Relaxed crystal structures

TcH2 (P63mc), relaxed in r2SCAN:
{"group": "P6_3mc", "cell": {"a": 3.051, "c": 4.975}, "sites": [["Tc", "2b", "1/3", "2/3", 0.25], ["H", "2b", "1/3", "2/3", 0.6098], ["H", "2a", 0, 0, 0.3408]]}

RhH2 (P63mc), relaxed in r2SCAN:
{"group": "P6_3mc", "cell": {"a": 2.978, "c": 5.375}, "sites": [["Rh", "2b", "1/3", "2/3", 0.25], ["H", "2b", "1/3", "2/3", 0.5725], ["H", "2a", 0, 0, 0.3253]]}

RhH2 (R-3m), relaxed in r2SCAN:
{"group": "R-3m", "cell": {"a": 2.943, "c": 16.625}, "sites": [["Rh", "6c", 0, 0, 0.0868], ["H", "6c", 0, 0, 0.2022], ["H", "6c", 0, 0, 0.3831]]}
